Relaxed surfaces of HgAl2Li2S5 (C2)

Miller indices refer to the conventional cell with roughly a = 19.9 Å, b = 5.6 Å, c = 7.7 Å, beta = 101.3°. A slab's termination, or an adsorbate's site, needn't be the most stable one. Unless it was free, the lattice is the bulk crystal's, which may come from another functional.

A (100) slab (8 Al, 4 Hg, 8 Li and 20 S atoms), relaxed in r2SCAN with the first 18 atoms held:
40
Lattice="5.6445 0 0 0 7.652 0 0 0 31.8985" pbc="T T F"
Al 4.217 1.283 12.888
S 5.489 3.215 12.955
Al 4.217 5.147 13.021
S 5.516 7.041 12.955
S 2.905 1.138 14.666
Li 1.398 6.965 14.854
S 3.048 5.166 14.973
Hg 1.449 3.054 15.203
Li 4.211 1.124 16.696
Al 4.327 5.067 16.877
S 0.069 6.849 16.899
S 5.456 3.154 17.027
S 2.634 1.057 18.508
S 2.891 5.014 18.636
Al 1.505 6.797 18.658
Li 1.389 3.087 18.839
Hg 4.271 1.157 20.332
S 0.226 6.697 20.562
S 2.71 5.329 7.105
S 2.918 1.341 7.305
Li 1.568 3.338 7.283
Al 1.818 7.134 7.728
S 5.484 3.249 8.879
Al 4.35 1.358 9.041
Li 4.154 5.223 9.006
S 0.043 7.171 9.071
Hg 1.454 3.408 10.718
S 3.054 1.266 10.942
Li 1.41 7.104 11.116
S 2.951 5.296 11.199
Li 4.228 4.891 20.65
S 0.088 3.072 20.848
S 2.707 4.817 22.547
S 2.582 1.007 22.566
Al 1.373 6.66 22.552
Al 1.32 2.996 22.703
Hg 4.655 1.047 24.062
Li 4.358 4.747 24.257
S 0.144 6.565 24.374
S 0.266 3.037 24.656

A (001) slab (16 Al, 8 Hg, 16 Li and 40 S atoms), relaxed in r2SCAN with the first 34 atoms held:
80
Lattice="10.2734 0 0 -3.1012 10.8546 0 0 0 29.0531" pbc="T T F"
S 5.831 4.529 11.497
S 4.28 9.957 11.497
Al 4.566 2.675 11.841
Al 3.015 8.102 11.841
S 2.409 3.389 12.172
S 0.859 8.816 12.172
Al 0.905 1.743 12.629
Al -0.645 7.17 12.629
S 9.122 2.52 12.887
S 7.571 7.947 12.887
Li 7.575 0.72 13.329
Li 6.025 6.147 13.329
S 5.43 1.747 13.671
S 3.879 7.175 13.671
Hg 2.641 5.118 14.179
Hg 1.091 10.545 14.179
S 1.61 0.622 14.527
S 0.059 6.049 14.527
Hg 8.632 3.894 14.874
Hg 7.082 9.322 14.874
S 6.495 4.987 15.382
S 4.944 10.414 15.382
Li 5.216 2.981 15.724
Li 3.665 8.408 15.724
S 2.952 3.692 16.166
S 1.401 9.119 16.166
Al 1.616 1.946 16.424
Al 0.065 7.373 16.424
S -0.531 2.549 16.881
S -2.081 7.976 16.881
Al 8.289 0.803 17.212
Al 6.738 6.23 17.212
S 6.235 1.71 17.556
S 4.684 7.137 17.556
S -1.115 5.56 7.129
Hg 7.031 4.713 7.401
S 4.715 4.571 7.821
S 3.364 10.102 7.77
Li 3.568 2.5 8.341
Li 1.819 8.274 8.345
Hg 5.157 8.731 8.31
S 1.327 3.113 8.415
S -0.403 8.873 8.459
Al -1.261 6.942 8.864
S 8.131 2.077 9.268
Al 0.04 1.796 9.431
S 6.644 7.33 9.477
Al 6.687 0.395 9.733
Al 5.003 5.672 9.743
S 3.014 6.729 10.036
S 4.615 1.232 10.099
Li 1.445 4.736 10.195
Li -0.074 10.193 10.331
S -0.709 5.804 10.817
S 0.812 0.298 10.899
Li 8.149 3.803 11.067
Li 6.589 9.196 11.194
Li 3.12 5.276 17.855
Li 1.56 10.723 17.99
S 2.399 0.815 18.23
S 0.903 6.201 18.165
Li -0.457 4.201 18.74
Li -1.992 9.635 18.817
S 7.459 5.029 18.979
S 5.917 10.443 18.988
Al 6.296 3.109 19.311
Al 4.625 8.61 19.325
S 4.026 3.659 19.573
Al 0.794 7.901 19.612
S 2.51 9.271 19.793
Al 2.228 2.055 20.191
S 0.438 3.169 20.594
S -0.983 8.394 20.625
Li 9.223 1.373 20.709
Hg 4.579 5.628 20.737
Li 7.673 6.775 20.695
S 7.107 2.382 21.257
S 5.443 7.717 21.265
Hg 5.086 1.25 21.679
S 2.836 0.837 21.948

A (31-1) slab (12 Al, 6 Hg, 12 Li and 30 S atoms), relaxed in r2SCAN with the first 20 atoms held:
60
Lattice="9.5086 0 0 2.6972 11.0846 0 0 0 24.4248" pbc="T T F"
Hg 5.168 4.736 11.015
S 6.251 2.19 11.091
Li 2.311 0.057 11.185
S 9.455 0.285 11.205
Al 8.56 2.309 11.165
Li 1.976 6.566 11.21
S 9.042 6.775 11.165
S 2.762 4.286 11.311
S 5.89 8.869 11.33
Al 8.147 8.86 11.269
S 2.87 7.948 12.962
S 9.313 3.327 13.082
S 9.016 9.743 13.119
Li 11.389 10.132 13.131
Al 2.1 3.309 13.184
Li 8.346 5.563 13.168
Al 5.08 7.93 13.233
S 2.778 1.141 13.325
S 5.919 5.796 13.335
Hg 5.427 0.926 13.41
S 5.945 9.028 7.005
S 2.987 11.02 7.041
S 2.796 4.432 7.099
S 6.014 1.969 7.271
Li 5.119 4.231 7.39
S 9.227 6.564 7.377
Li 8.2 8.77 7.401
Hg 8.41 1.833 7.617
Al 5.089 10.825 7.693
Al 1.869 6.217 7.756
S 6.195 5.659 8.991
Li 5.287 7.86 9.013
Li 2.203 3.35 9.129
S 3.186 1.13 9.24
Al 5.464 1.078 9.218
S 2.884 7.554 9.17
Al 8.392 5.685 9.276
Hg 11.478 9.842 9.342
S 9.267 3.551 9.406
S 8.836 9.988 9.379
S 6.101 2.582 15.112
S 2.825 4.385 15.084
Al 5.099 4.564 15.073
Hg 2.118 6.976 15.144
S 5.763 9.025 15.09
Al 2.181 0.003 15.228
Li 8.44 2.324 15.191
S 9.018 6.648 15.199
S 9.417 0.077 15.279
Li 8.207 8.94 15.296
Al 8.014 5.32 16.552
Al 11.115 9.766 16.729
Li 5.415 1.188 16.923
S 5.848 5.537 16.988
Li 4.95 7.807 16.966
S 2.999 0.874 17.129
Hg 1.434 2.645 17.143
S 9.079 10.161 17.173
S 2.637 7.968 17.408
S 8.774 3.51 17.517
